Relaxed structures from a DFT study of an adlayer of atomic I on N/Ti-terminated TiN(100)

They can include metastable forms and reference structures, such as a clean host or a free molecule. Learned potentials proposed many of the starting structures, and made any amorphous part.

A slab (IN48Ti48), relaxed in rev-vdW-DF2 with the first 48 atoms held:
97
Lattice="10.7848 0 0 -4.148 9.9552 0 0 0 22.5" pbc="T T F"
N 0.01 0 6
Ti 2.084 0.415 6
N 4.158 0.83 6
Ti 6.232 1.244 6
N 8.306 1.659 6
Ti -0.405 2.074 6
N 1.669 2.489 6
Ti 3.743 2.904 6
N 5.817 3.318 6
Ti 7.891 3.733 6
N -0.82 4.148 6
Ti 1.254 4.563 6
N 3.328 4.978 6
Ti 5.402 5.392 6
N 7.476 5.807 6
Ti -1.234 6.222 6
N 0.84 6.637 6
Ti 2.914 7.052 6
N 4.988 7.466 6
Ti 7.062 7.881 6
N -1.649 8.296 6
Ti 0.425 8.711 6
N 2.499 9.126 6
Ti 4.573 9.54 6
Ti 0.01 0 8.115
N 2.084 0.415 8.115
Ti 4.158 0.83 8.115
N 6.232 1.244 8.115
Ti 8.306 1.659 8.115
N -0.405 2.074 8.115
Ti 1.669 2.489 8.115
N 3.743 2.904 8.115
Ti 5.817 3.318 8.115
N 7.891 3.733 8.115
Ti -0.82 4.148 8.115
N 1.254 4.563 8.115
Ti 3.328 4.978 8.115
N 5.402 5.392 8.115
Ti 7.476 5.807 8.115
N -1.234 6.222 8.115
Ti 0.84 6.637 8.115
N 2.914 7.052 8.115
Ti 4.988 7.466 8.115
N 7.062 7.881 8.115
Ti -1.649 8.296 8.115
N 0.425 8.711 8.115
Ti 2.499 9.126 8.115
N 4.573 9.54 8.115
N 0.011 -0.001 10.244
Ti 2.082 0.406 10.223
N 4.158 0.826 10.244
Ti 6.233 1.249 10.225
N 8.306 1.659 10.246
Ti -0.407 2.069 10.225
N 1.668 2.492 10.244
Ti 3.745 2.912 10.223
N 5.816 3.319 10.244
Ti 7.887 3.729 10.225
N -0.82 4.148 10.248
Ti 1.253 4.588 10.223
N 3.326 4.979 10.248
Ti 5.394 5.387 10.223
N 7.479 5.808 10.244
Ti -1.211 6.231 10.223
Ti 2.89 7.043 10.223
N 4.984 7.465 10.244
Ti 7.069 7.886 10.223
N -1.647 8.294 10.248
Ti 0.425 8.685 10.223
N 2.498 9.125 10.248
Ti 4.576 9.543 10.225
N 0.839 6.636 10.261
Ti 4.157 0.831 12.235
Ti 8.305 1.659 12.242
Ti 1.669 2.487 12.235
Ti 5.813 3.32 12.241
Ti -0.816 4.154 12.247
Ti 3.32 4.983 12.249
Ti 7.474 5.806 12.235
Ti 4.988 7.467 12.235
Ti -1.641 8.29 12.249
Ti 2.493 9.118 12.247
Ti -4.135 9.953 12.241
N 1.255 4.546 12.343
N -1.251 6.217 12.342
N 2.929 7.056 12.341
N 0.423 8.727 12.34
N 2.086 0.416 12.381
N 6.23 1.244 12.384
N -0.404 2.073 12.384
N 3.741 2.902 12.381
N 7.89 3.734 12.384
N 5.403 5.394 12.381
Ti 0.838 6.636 12.395
N 7.061 7.879 12.381
N 4.573 9.539 12.384
I 0.836 6.644 15.189

A slab (I2N48Ti48), relaxed in rev-vdW-DF2 with the first 48 atoms held:
98
Lattice="10.7848 0 0 -4.148 9.9552 0 0 0 22.5" pbc="T T F"
N 0.01 0 6
Ti 2.084 0.415 6
N 4.158 0.83 6
Ti 6.232 1.244 6
N 8.306 1.659 6
Ti -0.405 2.074 6
N 1.669 2.489 6
Ti 3.743 2.904 6
N 5.817 3.318 6
Ti 7.891 3.733 6
N -0.82 4.148 6
Ti 1.254 4.563 6
N 3.328 4.978 6
Ti 5.402 5.392 6
N 7.476 5.807 6
Ti -1.234 6.222 6
N 0.84 6.637 6
Ti 2.914 7.052 6
N 4.988 7.466 6
Ti 7.062 7.881 6
N -1.649 8.296 6
Ti 0.425 8.711 6
N 2.499 9.126 6
Ti 4.573 9.54 6
Ti 0.01 0 8.115
N 2.084 0.415 8.115
Ti 4.158 0.83 8.115
N 6.232 1.244 8.115
Ti 8.306 1.659 8.115
N -0.405 2.074 8.115
Ti 1.669 2.489 8.115
N 3.743 2.904 8.115
Ti 5.817 3.318 8.115
N 7.891 3.733 8.115
Ti -0.82 4.148 8.115
N 1.254 4.563 8.115
Ti 3.328 4.978 8.115
N 5.402 5.392 8.115
Ti 7.476 5.807 8.115
N -1.234 6.222 8.115
Ti 0.84 6.637 8.115
N 2.914 7.052 8.115
Ti 4.988 7.466 8.115
N 7.062 7.881 8.115
Ti -1.649 8.296 8.115
N 0.425 8.711 8.115
Ti 2.499 9.126 8.115
N 4.573 9.54 8.115
Ti 2.058 0.398 10.223
N 4.156 0.826 10.246
Ti 6.242 1.254 10.225
N 8.309 1.657 10.25
Ti -0.405 2.044 10.225
N 1.669 2.492 10.249
Ti 3.749 2.916 10.225
N 5.817 3.318 10.243
Ti 7.886 3.721 10.225
N -0.819 4.145 10.249
Ti 1.255 4.593 10.225
N 3.326 4.979 10.25
Ti 5.393 5.383 10.225
N 7.479 5.811 10.246
Ti -1.209 6.239 10.223
Ti 2.886 7.04 10.225
N 4.985 7.465 10.249
Ti 7.067 7.912 10.223
Ti 0.419 8.681 10.223
N 2.501 9.127 10.249
Ti 4.6 9.552 10.225
N 0.011 -0.001 10.263
N 0.839 6.637 10.263
N -1.649 8.296 10.251
Ti 4.161 0.834 12.232
Ti 1.665 2.48 12.245
Ti 5.817 3.318 12.243
Ti -0.815 4.157 12.245
Ti 7.474 5.803 12.232
Ti 4.994 7.474 12.245
Ti 2.492 9.118 12.245
N 2.101 0.42 12.339
Ti 8.314 1.654 12.254
N -0.405 2.091 12.337
N 1.255 4.545 12.337
Ti 3.32 4.983 12.254
N -1.251 6.217 12.338
N 2.93 7.058 12.337
N 7.064 7.864 12.339
Ti -1.649 8.296 12.26
N 0.423 8.729 12.338
N 4.557 9.534 12.337
N 6.231 1.242 12.379
N 3.742 2.901 12.379
N 7.893 3.736 12.379
N 5.404 5.394 12.379
Ti 0.836 6.639 12.417
Ti -4.134 9.953 12.417
I 10.765 0.02 15.167
I 0.866 6.619 15.167

A slab (I2N48Ti48), relaxed in rev-vdW-DF2 with the first 48 atoms held:
98
Lattice="10.7848 0 0 -4.148 9.9552 0 0 0 22.5" pbc="T T F"
N 0.01 0 6
Ti 2.084 0.415 6
N 4.158 0.83 6
Ti 6.232 1.244 6
N 8.306 1.659 6
Ti -0.405 2.074 6
N 1.669 2.489 6
Ti 3.743 2.904 6
N 5.817 3.318 6
Ti 7.891 3.733 6
N -0.82 4.148 6
Ti 1.254 4.563 6
N 3.328 4.978 6
Ti 5.402 5.392 6
N 7.476 5.807 6
Ti -1.234 6.222 6
N 0.84 6.637 6
Ti 2.914 7.052 6
N 4.988 7.466 6
Ti 7.062 7.881 6
N -1.649 8.296 6
Ti 0.425 8.711 6
N 2.499 9.126 6
Ti 4.573 9.54 6
Ti 0.01 0 8.115
N 2.084 0.415 8.115
Ti 4.158 0.83 8.115
N 6.232 1.244 8.115
Ti 8.306 1.659 8.115
N -0.405 2.074 8.115
Ti 1.669 2.489 8.115
N 3.743 2.904 8.115
Ti 5.817 3.318 8.115
N 7.891 3.733 8.115
Ti -0.82 4.148 8.115
N 1.254 4.563 8.115
Ti 3.328 4.978 8.115
N 5.402 5.392 8.115
Ti 7.476 5.807 8.115
N -1.234 6.222 8.115
Ti 0.84 6.637 8.115
N 2.914 7.052 8.115
Ti 4.988 7.466 8.115
N 7.062 7.881 8.115
Ti -1.649 8.296 8.115
N 0.425 8.711 8.115
Ti 2.499 9.126 8.115
N 4.573 9.54 8.115
N 0.01 -0.001 10.248
Ti 2.081 0.432 10.221
N 4.156 0.828 10.248
Ti 6.226 1.243 10.224
N 8.309 1.66 10.247
Ti -0.38 2.078 10.225
Ti 3.717 2.904 10.222
N 5.812 3.318 10.245
Ti 7.894 3.734 10.223
Ti 1.254 4.563 10.229
Ti 5.398 5.391 10.223
N 7.481 5.808 10.245
Ti -1.209 6.222 10.222
Ti 2.888 7.047 10.225
N 4.983 7.466 10.247
Ti 7.067 7.882 10.224
N -1.648 8.297 10.248
Ti 0.427 8.693 10.221
N 2.498 9.126 10.248
Ti 4.572 9.54 10.227
N 1.668 2.492 10.264
N -0.818 4.146 10.253
N 3.326 4.979 10.253
N 0.84 6.633 10.264
Ti 4.15 0.838 12.245
Ti 8.303 1.656 12.238
Ti 5.817 3.32 12.236
Ti 7.476 5.805 12.236
Ti 4.99 7.469 12.238
Ti -1.642 8.288 12.245
Ti 0.017 0.004 12.251
N 2.088 0.396 12.324
N -0.421 2.069 12.338
N 3.757 2.908 12.338
Ti -0.812 4.148 12.257
N 1.254 4.563 12.327
Ti 3.32 4.977 12.257
N -1.249 6.217 12.338
N 2.929 7.056 12.338
N 0.419 8.729 12.323
Ti 2.49 9.121 12.251
N 6.23 1.246 12.379
Ti 1.669 2.484 12.419
N 7.89 3.732 12.378
N 5.403 5.393 12.379
Ti 0.838 6.641 12.419
N 7.063 7.879 12.379
N 4.572 9.54 12.381
I 1.675 2.357 15.16
I 0.83 6.769 15.16

A slab (I2N48Ti48), relaxed in rev-vdW-DF2 with the first 48 atoms held:
98
Lattice="10.7848 0 0 -4.148 9.9552 0 0 0 22.5" pbc="T T F"
N 0.01 0 6
Ti 2.084 0.415 6
N 4.158 0.83 6
Ti 6.232 1.244 6
N 8.306 1.659 6
Ti -0.405 2.074 6
N 1.669 2.489 6
Ti 3.743 2.904 6
N 5.817 3.318 6
Ti 7.891 3.733 6
N -0.82 4.148 6
Ti 1.254 4.563 6
N 3.328 4.978 6
Ti 5.402 5.392 6
N 7.476 5.807 6
Ti -1.234 6.222 6
N 0.84 6.637 6
Ti 2.914 7.052 6
N 4.988 7.466 6
Ti 7.062 7.881 6
N -1.649 8.296 6
Ti 0.425 8.711 6
N 2.499 9.126 6
Ti 4.573 9.54 6
Ti 0.01 0 8.115
N 2.084 0.415 8.115
Ti 4.158 0.83 8.115
N 6.232 1.244 8.115
Ti 8.306 1.659 8.115
N -0.405 2.074 8.115
Ti 1.669 2.489 8.115
N 3.743 2.904 8.115
Ti 5.817 3.318 8.115
N 7.891 3.733 8.115
Ti -0.82 4.148 8.115
N 1.254 4.563 8.115
Ti 3.328 4.978 8.115
N 5.402 5.392 8.115
Ti 7.476 5.807 8.115
N -1.234 6.222 8.115
Ti 0.84 6.637 8.115
N 2.914 7.052 8.115
Ti 4.988 7.466 8.115
N 7.062 7.881 8.115
Ti -1.649 8.296 8.115
N 0.425 8.711 8.115
Ti 2.499 9.126 8.115
N 4.573 9.54 8.115
N 0.008 0 10.249
Ti 2.1 0.434 10.218
Ti 6.209 1.228 10.231
N 8.306 1.657 10.247
Ti -0.384 2.086 10.235
Ti 3.731 2.882 10.218
N 5.819 3.321 10.246
Ti 7.904 3.746 10.222
N -0.815 4.145 10.249
Ti 1.251 4.539 10.235
N 3.327 4.98 10.249
Ti 5.404 5.424 10.223
N 7.475 5.808 10.247
Ti -1.241 6.206 10.222
N 0.842 6.638 10.247
Ti 2.936 7.072 10.222
Ti 7.034 7.867 10.223
N -1.651 8.293 10.246
Ti 0.431 8.738 10.231
Ti 4.563 9.512 10.222
N 4.156 0.831 10.264
N 1.672 2.487 10.266
N 4.985 7.468 10.262
N 2.496 9.128 10.253
Ti 8.306 1.663 12.235
Ti 5.817 3.317 12.234
Ti 3.333 4.987 12.246
Ti 0.837 6.636 12.235
Ti -1.648 8.297 12.234
Ti -4.145 9.948 12.246
N 2.058 0.379 12.275
Ti 1.695 2.471 12.34
N 3.766 2.942 12.276
Ti -0.81 4.142 12.252
N 5.406 5.379 12.34
Ti 7.47 5.811 12.251
N 2.895 7.051 12.335
N 7.075 7.883 12.34
Ti 2.494 9.129 12.262
N 4.567 9.559 12.335
Ti 4.14 0.842 12.355
N 6.233 1.253 12.383
N -0.406 2.066 12.387
N 7.893 3.732 12.376
N 1.262 4.567 12.387
N -1.232 6.221 12.376
Ti 4.984 7.469 12.414
N 0.417 8.707 12.383
I 3.017 1.59 15.02
I 4.966 7.481 15.169

A slab (I2N48Ti48), relaxed in rev-vdW-DF2 with the first 48 atoms held:
98
Lattice="10.7848 0 0 -4.148 9.9552 0 0 0 22.5" pbc="T T F"
N 0.01 0 6
Ti 2.084 0.415 6
N 4.158 0.83 6
Ti 6.232 1.244 6
N 8.306 1.659 6
Ti -0.405 2.074 6
N 1.669 2.489 6
Ti 3.743 2.904 6
N 5.817 3.318 6
Ti 7.891 3.733 6
N -0.82 4.148 6
Ti 1.254 4.563 6
N 3.328 4.978 6
Ti 5.402 5.392 6
N 7.476 5.807 6
Ti -1.234 6.222 6
N 0.84 6.637 6
Ti 2.914 7.052 6
N 4.988 7.466 6
Ti 7.062 7.881 6
N -1.649 8.296 6
Ti 0.425 8.711 6
N 2.499 9.126 6
Ti 4.573 9.54 6
Ti 0.01 0 8.115
N 2.084 0.415 8.115
Ti 4.158 0.83 8.115
N 6.232 1.244 8.115
Ti 8.306 1.659 8.115
N -0.405 2.074 8.115
Ti 1.669 2.489 8.115
N 3.743 2.904 8.115
Ti 5.817 3.318 8.115
N 7.891 3.733 8.115
Ti -0.82 4.148 8.115
N 1.254 4.563 8.115
Ti 3.328 4.978 8.115
N 5.402 5.392 8.115
Ti 7.476 5.807 8.115
N -1.234 6.222 8.115
Ti 0.84 6.637 8.115
N 2.914 7.052 8.115
Ti 4.988 7.466 8.115
N 7.062 7.881 8.115
Ti -1.649 8.296 8.115
N 0.425 8.711 8.115
Ti 2.499 9.126 8.115
N 4.573 9.54 8.115
N 0.01 0.001 10.245
Ti 2.088 0.413 10.222
N 4.161 0.824 10.245
Ti 6.235 1.235 10.224
N 8.306 1.659 10.248
Ti -0.407 2.083 10.224
N 1.666 2.494 10.245
Ti 3.74 2.905 10.221
N 5.817 3.317 10.245
Ti 7.888 3.755 10.234
Ti 1.24 4.586 10.223
N 3.325 4.978 10.249
Ti 5.407 5.408 10.215
Ti -1.232 6.221 10.233
Ti 2.912 7.053 10.234
Ti 7.057 7.866 10.215
N -1.645 8.296 10.249
Ti 0.44 8.687 10.223
Ti 4.576 9.519 10.234
N -0.825 4.152 10.255
N 7.477 5.81 10.264
N 0.84 6.637 10.264
N 4.987 7.464 10.264
N 2.504 9.122 10.255
Ti 0.014 0 12.239
Ti 4.161 0.83 12.237
Ti 8.306 1.66 12.242
Ti 1.668 2.488 12.237
Ti 5.814 3.319 12.239
Ti 3.32 4.981 12.248
Ti -1.64 8.293 12.248
Ti -0.828 4.163 12.26
N 1.253 4.548 12.337
N 5.378 5.357 12.271
Ti 7.449 5.823 12.344
N -1.253 6.226 12.347
N 2.932 7.048 12.347
Ti 5.011 7.453 12.343
N 7.086 7.917 12.271
N 0.427 8.726 12.337
Ti 2.507 9.11 12.26
N 2.088 0.418 12.378
N 6.234 1.242 12.378
N -0.405 2.077 12.378
N 3.74 2.9 12.378
N 7.883 3.732 12.388
Ti 0.839 6.638 12.417
N 4.581 9.543 12.387
I 6.223 6.644 15.009
I 0.835 6.64 15.166

A slab (I3N48Ti48), relaxed in rev-vdW-DF2 with the first 48 atoms held:
99
Lattice="10.7848 0 0 -4.148 9.9552 0 0 0 22.5" pbc="T T F"
N 0.01 0 6
Ti 2.084 0.415 6
N 4.158 0.83 6
Ti 6.232 1.244 6
N 8.306 1.659 6
Ti -0.405 2.074 6
N 1.669 2.489 6
Ti 3.743 2.904 6
N 5.817 3.318 6
Ti 7.891 3.733 6
N -0.82 4.148 6
Ti 1.254 4.563 6
N 3.328 4.978 6
Ti 5.402 5.392 6
N 7.476 5.807 6
Ti -1.234 6.222 6
N 0.84 6.637 6
Ti 2.914 7.052 6
N 4.988 7.466 6
Ti 7.062 7.881 6
N -1.649 8.296 6
Ti 0.425 8.711 6
N 2.499 9.126 6
Ti 4.573 9.54 6
Ti 0.01 0 8.115
N 2.084 0.415 8.115
Ti 4.158 0.83 8.115
N 6.232 1.244 8.115
Ti 8.306 1.659 8.115
N -0.405 2.074 8.115
Ti 1.669 2.489 8.115
N 3.743 2.904 8.115
Ti 5.817 3.318 8.115
N 7.891 3.733 8.115
Ti -0.82 4.148 8.115
N 1.254 4.563 8.115
Ti 3.328 4.978 8.115
N 5.402 5.392 8.115
Ti 7.476 5.807 8.115
N -1.234 6.222 8.115
Ti 0.84 6.637 8.115
N 2.914 7.052 8.115
Ti 4.988 7.466 8.115
N 7.062 7.881 8.115
Ti -1.649 8.296 8.115
N 0.425 8.711 8.115
Ti 2.499 9.126 8.115
N 4.573 9.54 8.115
Ti 2.056 0.397 10.224
Ti 6.238 1.276 10.224
Ti -0.41 2.041 10.223
Ti 3.771 2.921 10.224
Ti 7.864 3.715 10.224
Ti 1.26 4.595 10.224
Ti 5.397 5.36 10.223
Ti -1.206 6.239 10.224
Ti 2.886 7.034 10.224
Ti 7.067 7.913 10.224
Ti 0.42 8.678 10.223
Ti 4.601 9.557 10.224
N 0.01 0 10.265
N 4.156 0.827 10.25
N 8.306 1.659 10.254
N 1.672 2.492 10.25
N 5.818 3.318 10.264
N -0.822 4.144 10.25
N 3.329 4.977 10.254
N 7.479 5.81 10.25
N 0.84 6.637 10.265
N 4.985 7.463 10.25
N -1.649 8.296 10.253
N 2.501 9.129 10.25
Ti 4.165 0.84 12.241
Ti 1.662 2.478 12.241
Ti -0.813 4.159 12.241
Ti 7.469 5.797 12.241
Ti 4.994 7.477 12.241
Ti 2.491 9.115 12.241
N 2.102 0.421 12.336
N 6.233 1.226 12.336
Ti 8.307 1.658 12.263
N -0.406 2.092 12.335
N 3.726 2.897 12.335
N 7.909 3.739 12.335
N 1.256 4.545 12.336
Ti 3.33 4.977 12.263
N 5.402 5.41 12.335
N -1.252 6.216 12.335
N 2.931 7.057 12.336
N 7.063 7.863 12.336
Ti -1.648 8.295 12.263
N 0.424 8.729 12.335
N 4.556 9.534 12.335
Ti 0.011 -0.001 12.435
Ti 5.819 3.318 12.434
Ti 0.841 6.636 12.435
I 0.011 0.001 15.157
I 5.815 3.322 15.155
I 0.837 6.64 15.157

A slab (I3N48Ti48), relaxed in rev-vdW-DF2 with the first 48 atoms held:
99
Lattice="10.7848 0 0 -4.148 9.9552 0 0 0 22.5" pbc="T T F"
N 0.01 0 6
Ti 2.084 0.415 6
N 4.158 0.83 6
Ti 6.232 1.244 6
N 8.306 1.659 6
Ti -0.405 2.074 6
N 1.669 2.489 6
Ti 3.743 2.904 6
N 5.817 3.318 6
Ti 7.891 3.733 6
N -0.82 4.148 6
Ti 1.254 4.563 6
N 3.328 4.978 6
Ti 5.402 5.392 6
N 7.476 5.807 6
Ti -1.234 6.222 6
N 0.84 6.637 6
Ti 2.914 7.052 6
N 4.988 7.466 6
Ti 7.062 7.881 6
N -1.649 8.296 6
Ti 0.425 8.711 6
N 2.499 9.126 6
Ti 4.573 9.54 6
Ti 0.01 0 8.115
N 2.084 0.415 8.115
Ti 4.158 0.83 8.115
N 6.232 1.244 8.115
Ti 8.306 1.659 8.115
N -0.405 2.074 8.115
Ti 1.669 2.489 8.115
N 3.743 2.904 8.115
Ti 5.817 3.318 8.115
N 7.891 3.733 8.115
Ti -0.82 4.148 8.115
N 1.254 4.563 8.115
Ti 3.328 4.978 8.115
N 5.402 5.392 8.115
Ti 7.476 5.807 8.115
N -1.234 6.222 8.115
Ti 0.84 6.637 8.115
N 2.914 7.052 8.115
Ti 4.988 7.466 8.115
N 7.062 7.881 8.115
Ti -1.649 8.296 8.115
N 0.425 8.711 8.115
Ti 2.499 9.126 8.115
N 4.573 9.54 8.115
N 0.01 0 10.248
Ti 2.081 0.405 10.226
N 4.158 0.826 10.249
Ti 6.231 1.267 10.222
Ti -0.413 2.068 10.226
N 1.671 2.492 10.248
Ti 3.77 2.916 10.223
Ti 7.861 3.73 10.223
N -0.824 4.147 10.249
Ti 1.255 4.593 10.223
Ti 5.394 5.391 10.227
Ti -1.213 6.23 10.222
Ti 2.915 7.043 10.227
Ti 7.042 7.881 10.223
Ti 0.433 8.682 10.223
Ti 4.58 9.522 10.223
N 8.304 1.657 10.25
N 5.815 3.323 10.265
N 3.328 4.977 10.258
N 7.477 5.809 10.253
N 0.844 6.637 10.265
N 4.985 7.463 10.266
N -1.651 8.294 10.251
N 2.5 9.127 10.253
Ti 4.163 0.837 12.246
Ti 8.299 1.669 12.248
Ti 1.664 2.481 12.234
Ti -0.816 4.156 12.246
Ti -1.638 8.294 12.248
N 6.235 1.227 12.325
N 3.725 2.898 12.335
N 7.905 3.74 12.337
N 1.256 4.545 12.335
Ti 3.329 4.979 12.266
N 5.402 5.394 12.322
Ti 7.466 5.806 12.251
N -1.253 6.218 12.325
N 2.914 7.052 12.322
N 7.079 7.883 12.325
N 0.425 8.726 12.337
Ti 2.501 9.116 12.251
N 4.567 9.558 12.325
Ti -4.143 9.949 12.254
N 2.086 0.415 12.378
N -0.406 2.076 12.378
Ti 5.815 3.317 12.434
Ti 0.837 6.635 12.434
Ti 4.99 7.472 12.439
I 5.068 7.592 15.143
I 5.819 3.221 15.151
I 0.744 6.604 15.151

A slab (I3N48Ti48), relaxed in rev-vdW-DF2 with the first 48 atoms held:
99
Lattice="10.7848 0 0 -4.148 9.9552 0 0 0 22.5" pbc="T T F"
N 0.01 0 6
Ti 2.084 0.415 6
N 4.158 0.83 6
Ti 6.232 1.244 6
N 8.306 1.659 6
Ti -0.405 2.074 6
N 1.669 2.489 6
Ti 3.743 2.904 6
N 5.817 3.318 6
Ti 7.891 3.733 6
N -0.82 4.148 6
Ti 1.254 4.563 6
N 3.328 4.978 6
Ti 5.402 5.392 6
N 7.476 5.807 6
Ti -1.234 6.222 6
N 0.84 6.637 6
Ti 2.914 7.052 6
N 4.988 7.466 6
Ti 7.062 7.881 6
N -1.649 8.296 6
Ti 0.425 8.711 6
N 2.499 9.126 6
Ti 4.573 9.54 6
Ti 0.01 0 8.115
N 2.084 0.415 8.115
Ti 4.158 0.83 8.115
N 6.232 1.244 8.115
Ti 8.306 1.659 8.115
N -0.405 2.074 8.115
Ti 1.669 2.489 8.115
N 3.743 2.904 8.115
Ti 5.817 3.318 8.115
N 7.891 3.733 8.115
Ti -0.82 4.148 8.115
N 1.254 4.563 8.115
Ti 3.328 4.978 8.115
N 5.402 5.392 8.115
Ti 7.476 5.807 8.115
N -1.234 6.222 8.115
Ti 0.84 6.637 8.115
N 2.914 7.052 8.115
Ti 4.988 7.466 8.115
N 7.062 7.881 8.115
Ti -1.649 8.296 8.115
N 0.425 8.711 8.115
Ti 2.499 9.126 8.115
N 4.573 9.54 8.115
Ti 2.084 0.435 10.223
N 4.157 0.827 10.248
Ti 6.224 1.235 10.223
N 8.31 1.656 10.248
Ti -0.377 2.083 10.226
Ti 3.714 2.899 10.223
N 5.812 3.321 10.245
Ti 7.896 3.744 10.222
Ti 1.25 4.563 10.231
Ti 5.395 5.421 10.223
N 7.478 5.809 10.248
Ti -1.215 6.218 10.22
Ti 2.911 7.056 10.231
Ti 7.042 7.873 10.223
N -1.651 8.297 10.249
Ti 0.436 8.694 10.22
Ti 4.575 9.511 10.226
N 0.01 0 10.252
N 1.668 2.493 10.267
N -0.818 4.146 10.253
N 3.326 4.979 10.258
N 0.843 6.634 10.266
N 4.983 7.466 10.267
N 2.5 9.125 10.253
Ti 4.152 0.838 12.247
Ti 8.303 1.661 12.234
Ti 5.82 3.317 12.232
Ti 7.466 5.809 12.247
Ti -1.638 8.288 12.24
N 2.088 0.396 12.328
N -0.421 2.069 12.34
N 3.759 2.908 12.334
Ti -0.817 4.15 12.259
N 1.253 4.564 12.323
Ti 3.325 4.979 12.264
N 5.404 5.375 12.335
N -1.252 6.22 12.324
N 2.911 7.052 12.323
N 7.08 7.884 12.327
N 0.42 8.727 12.324
Ti 2.498 9.121 12.259
N 4.57 9.557 12.34
Ti -4.135 9.953 12.257
N 6.232 1.247 12.376
Ti 1.668 2.485 12.435
N 7.888 3.732 12.375
Ti 0.835 6.639 12.442
Ti 4.989 7.467 12.435
I 0.731 6.708 15.143
I 1.708 2.416 15.152
I 5.069 7.457 15.152

A slab (I3N48Ti48), relaxed in rev-vdW-DF2 with the first 48 atoms held:
99
Lattice="10.7848 0 0 -4.148 9.9552 0 0 0 22.5" pbc="T T F"
N 0.01 0 6
Ti 2.084 0.415 6
N 4.158 0.83 6
Ti 6.232 1.244 6
N 8.306 1.659 6
Ti -0.405 2.074 6
N 1.669 2.489 6
Ti 3.743 2.904 6
N 5.817 3.318 6
Ti 7.891 3.733 6
N -0.82 4.148 6
Ti 1.254 4.563 6
N 3.328 4.978 6
Ti 5.402 5.392 6
N 7.476 5.807 6
Ti -1.234 6.222 6
N 0.84 6.637 6
Ti 2.914 7.052 6
N 4.988 7.466 6
Ti 7.062 7.881 6
N -1.649 8.296 6
Ti 0.425 8.711 6
N 2.499 9.126 6
Ti 4.573 9.54 6
Ti 0.01 0 8.115
N 2.084 0.415 8.115
Ti 4.158 0.83 8.115
N 6.232 1.244 8.115
Ti 8.306 1.659 8.115
N -0.405 2.074 8.115
Ti 1.669 2.489 8.115
N 3.743 2.904 8.115
Ti 5.817 3.318 8.115
N 7.891 3.733 8.115
Ti -0.82 4.148 8.115
N 1.254 4.563 8.115
Ti 3.328 4.978 8.115
N 5.402 5.392 8.115
Ti 7.476 5.807 8.115
N -1.234 6.222 8.115
Ti 0.84 6.637 8.115
N 2.914 7.052 8.115
Ti 4.988 7.466 8.115
N 7.062 7.881 8.115
Ti -1.649 8.296 8.115
N 0.425 8.711 8.115
Ti 2.499 9.126 8.115
N 4.573 9.54 8.115
Ti 2.087 0.418 10.234
Ti 6.229 1.241 10.235
Ti -0.409 2.068 10.214
N 1.672 2.488 10.248
Ti 3.755 2.875 10.223
Ti 7.894 3.737 10.235
N -0.821 4.151 10.249
Ti 1.25 4.555 10.22
N 3.335 4.973 10.246
Ti 5.434 5.392 10.224
Ti -1.266 6.222 10.224
N 0.833 6.641 10.246
Ti 2.919 7.059 10.219
N 4.989 7.464 10.248
Ti 7.059 7.877 10.234
Ti 0.412 8.739 10.224
N 2.495 9.126 10.249
Ti 4.577 9.546 10.214
N 0.011 -0.001 10.265
N 4.158 0.83 10.268
N 8.305 1.66 10.265
N 5.822 3.315 10.259
N 7.476 5.807 10.268
N -1.654 8.299 10.259
Ti 3.328 4.978 12.232
Ti 0.84 6.636 12.232
Ti 4.99 7.462 12.25
Ti 10.769 0.017 12.346
N 2.063 0.418 12.348
N 6.253 1.241 12.348
Ti 8.331 1.642 12.348
N -0.38 2.111 12.265
Ti 1.675 2.488 12.25
N 3.745 2.921 12.336
Ti 5.83 3.309 12.27
N 7.902 3.715 12.348
Ti -0.823 4.153 12.25
N 5.387 5.384 12.336
N -1.22 6.23 12.336
N 7.05 7.899 12.348
Ti -1.662 8.304 12.269
N 0.423 8.694 12.336
Ti 2.493 9.127 12.25
N 4.548 9.503 12.264
Ti 4.158 0.83 12.436
N 1.258 4.568 12.374
Ti 7.476 5.807 12.436
N 2.91 7.046 12.374
I 9.546 0.832 14.983
I 4.157 0.835 15.158
I 7.472 5.806 15.158
